Relaxed structures from a DFT study of MoO2Cl2 adsorbed on bare Ge(100), with buckled dimers (p(2×2))

They can include metastable forms and reference structures, such as a clean host or a free molecule. Learned potentials proposed many of the starting structures, and made any amorphous part.

A slab (Cl2Ge56H16MoO2), relaxed in r2SCAN+rVV10 with the first 32 atoms held:
77
Lattice="11.3135 0 0 0 11.3135 0 0 0 31" pbc="T T F"
H 3.683 0.842 5.007
H 9.322 0.855 5
H 4.815 1.974 5.007
H 10.459 1.992 5
H 0.855 3.665 5
H 6.498 3.683 5.007
H 1.992 4.802 5
H 7.63 4.815 5.007
H 3.665 6.511 5
H 9.34 6.498 5.007
H 4.802 7.649 5
H 10.472 7.63 5.007
H 0.842 9.34 5.007
H 6.511 9.322 5
H 1.974 10.472 5.007
H 7.649 10.459 5
Ge 2.828 0 5.938
Ge 8.485 0 5.938
Ge 0 2.828 5.938
Ge 5.657 2.828 5.938
Ge 2.828 5.657 5.938
Ge 8.485 5.657 5.938
Ge 0 8.485 5.938
Ge 5.657 8.485 5.938
Ge 1.414 1.414 7.353
Ge 7.071 1.414 7.353
Ge 4.243 4.243 7.353
Ge 9.899 4.243 7.353
Ge 1.414 7.071 7.353
Ge 7.071 7.071 7.353
Ge 4.243 9.899 7.353
Ge 9.899 9.899 7.353
Ge 8.519 2.789 8.76
Ge 2.811 2.865 8.758
Ge 0.016 5.648 8.754
Ge 5.619 5.674 8.756
Ge 2.863 8.442 8.771
Ge 8.444 8.54 8.753
Ge 0.001 11.299 8.77
Ge 5.669 11.306 8.759
Ge 4.236 1.426 10.102
Ge 7.054 4.223 10.058
Ge 9.901 7.119 10.057
Ge 1.425 9.849 10.131
Ge 9.914 1.381 10.243
Ge 1.431 4.271 10.236
Ge 4.241 7.05 10.284
Ge 7.044 9.924 10.258
Ge 8.433 5.715 11.355
Ge 2.825 0.005 11.488
Ge 5.662 2.836 11.5
Ge 0.017 8.424 11.541
Ge 0.052 2.801 11.639
Ge 5.652 8.493 11.714
Ge 8.515 11.283 11.724
Ge 2.804 5.656 11.771
Ge 9.844 4.337 12.759
Ge 7.249 7.129 13.005
Ge 1.546 1.432 13.078
Ge 7.069 1.477 13.08
Ge 4.183 4.05 13.069
Ge 9.853 9.704 13.087
Ge 4.078 9.852 13.07
Ge 1.4 7.167 13.183
Ge 4.896 0.684 13.899
Ge 6.225 5.103 13.933
Ge 0.677 10.592 13.851
Ge 10.566 6.243 14.127
Ge 8.058 3.472 14.173
Ge 3.225 2.396 14.711
Ge 8.841 8.059 14.715
Ge 2.381 8.934 14.701
O 10.298 5.082 15.726
Cl 6.479 5.144 16.361
Mo 8.893 4.435 16.607
O 9.222 2.917 17.208
Cl 8.664 5.822 18.416

A slab (Cl2Ge56H16MoO2), relaxed in r2SCAN+rVV10 with the first 32 atoms held:
77
Lattice="11.3135 0 0 0 11.3135 0 0 0 31" pbc="T T F"
H 3.683 0.842 5.007
H 9.322 0.855 5
H 4.815 1.974 5.007
H 10.459 1.992 5
H 0.855 3.665 5
H 6.498 3.683 5.007
H 1.992 4.802 5
H 7.63 4.815 5.007
H 3.665 6.511 5
H 9.34 6.498 5.007
H 4.802 7.649 5
H 10.472 7.63 5.007
H 0.842 9.34 5.007
H 6.511 9.322 5
H 1.974 10.472 5.007
H 7.649 10.459 5
Ge 2.828 0 5.938
Ge 8.485 0 5.938
Ge 0 2.828 5.938
Ge 5.657 2.828 5.938
Ge 2.828 5.657 5.938
Ge 8.485 5.657 5.938
Ge 0 8.485 5.938
Ge 5.657 8.485 5.938
Ge 1.414 1.414 7.353
Ge 7.071 1.414 7.353
Ge 4.243 4.243 7.353
Ge 9.899 4.243 7.353
Ge 1.414 7.071 7.353
Ge 7.071 7.071 7.353
Ge 4.243 9.899 7.353
Ge 9.899 9.899 7.353
Ge 8.522 2.785 8.75
Ge 5.653 0.008 8.771
Ge 11.3 0 8.764
Ge 2.79 2.874 8.765
Ge 0.036 5.64 8.754
Ge 5.644 5.665 8.756
Ge 2.859 8.441 8.766
Ge 8.448 8.527 8.756
Ge 4.21 1.451 10.117
Ge 7.057 4.188 10.069
Ge 9.889 7.068 10.051
Ge 1.409 9.857 10.108
Ge 9.928 1.409 10.244
Ge 7.051 9.924 10.245
Ge 1.425 4.277 10.279
Ge 4.26 7.053 10.255
Ge 8.505 5.612 11.372
Ge 5.615 2.868 11.529
Ge 11.266 8.447 11.511
Ge 2.806 11.298 11.48
Ge 8.445 0.06 11.686
Ge 0.01 2.84 11.703
Ge 5.646 8.503 11.69
Ge 2.877 5.66 11.765
Ge 7.2 7.001 12.864
Ge 9.731 4.21 12.994
Ge 9.924 9.917 13.022
Ge 1.598 1.51 13.069
Ge 7.113 1.614 13.073
Ge 1.516 7.259 13.09
Ge 4.116 9.905 13.055
Ge 4.284 4.152 13.169
Ge 4.985 0.735 13.843
Ge 10.744 6.266 13.848
Ge 0.777 10.687 13.872
Ge 6.389 5.062 14.187
Ge 9.004 8.001 14.246
Ge 3.295 2.41 14.704
Ge 8.155 3.237 14.711
Ge 2.442 8.965 14.697
Cl 6.36 9.136 15.523
O 6.303 5.917 15.919
Mo 7.472 7.25 16.312
Cl 9.358 5.825 16.463
O 7.545 7.716 17.914

A slab (Cl2Ge56H16MoO2), relaxed in r2SCAN+rVV10 with the first 32 atoms held:
77
Lattice="11.3135 0 0 0 11.3135 0 0 0 31" pbc="T T F"
H 3.683 0.842 5.007
H 9.322 0.855 5
H 4.815 1.974 5.007
H 10.459 1.992 5
H 0.855 3.665 5
H 6.498 3.683 5.007
H 1.992 4.802 5
H 7.63 4.815 5.007
H 3.665 6.511 5
H 9.34 6.498 5.007
H 4.802 7.649 5
H 10.472 7.63 5.007
H 0.842 9.34 5.007
H 6.511 9.322 5
H 1.974 10.472 5.007
H 7.649 10.459 5
Ge 2.828 0 5.938
Ge 8.485 0 5.938
Ge 0 2.828 5.938
Ge 5.657 2.828 5.938
Ge 2.828 5.657 5.938
Ge 8.485 5.657 5.938
Ge 0 8.485 5.938
Ge 5.657 8.485 5.938
Ge 1.414 1.414 7.353
Ge 7.071 1.414 7.353
Ge 4.243 4.243 7.353
Ge 9.899 4.243 7.353
Ge 1.414 7.071 7.353
Ge 7.071 7.071 7.353
Ge 4.243 9.899 7.353
Ge 9.899 9.899 7.353
Ge 0.031 5.625 8.742
Ge 5.653 0.004 8.764
Ge 11.304 0.013 8.768
Ge 8.525 2.795 8.761
Ge 2.787 2.87 8.768
Ge 5.644 5.666 8.768
Ge 2.862 8.445 8.761
Ge 8.438 8.532 8.752
Ge 9.899 7.072 10.02
Ge 4.213 1.444 10.111
Ge 7.077 4.209 10.097
Ge 1.448 9.894 10.096
Ge 7.043 9.928 10.248
Ge 9.935 1.428 10.261
Ge 1.399 4.259 10.278
Ge 4.229 7.036 10.261
Ge 8.524 5.665 11.414
Ge 11.306 8.447 11.413
Ge 5.671 2.815 11.512
Ge 2.843 11.3 11.512
Ge 8.472 0.047 11.676
Ge 5.611 8.499 11.676
Ge 0.029 2.834 11.768
Ge 2.823 5.628 11.768
Ge 7.151 7.046 12.91
Ge 9.927 9.821 12.908
Ge 1.621 1.463 13.13
Ge 7.09 1.553 13.054
Ge 4.196 4.037 13.13
Ge 9.719 4.232 13.072
Ge 1.425 7.252 13.071
Ge 4.105 9.881 13.055
Ge 6.345 4.935 13.837
Ge 0.724 10.627 13.837
Ge 10.617 6.354 13.949
Ge 5.165 0.493 14.194
Ge 8.805 8.169 14.343
Ge 8.035 3.25 14.674
Ge 2.407 8.935 14.674
Ge 3.342 2.316 14.815
Cl 5.803 7.94 15.744
O 6 10.973 15.701
Cl 9.032 11.177 15.734
Mo 7.246 9.73 16.121
O 7.468 9.515 17.755
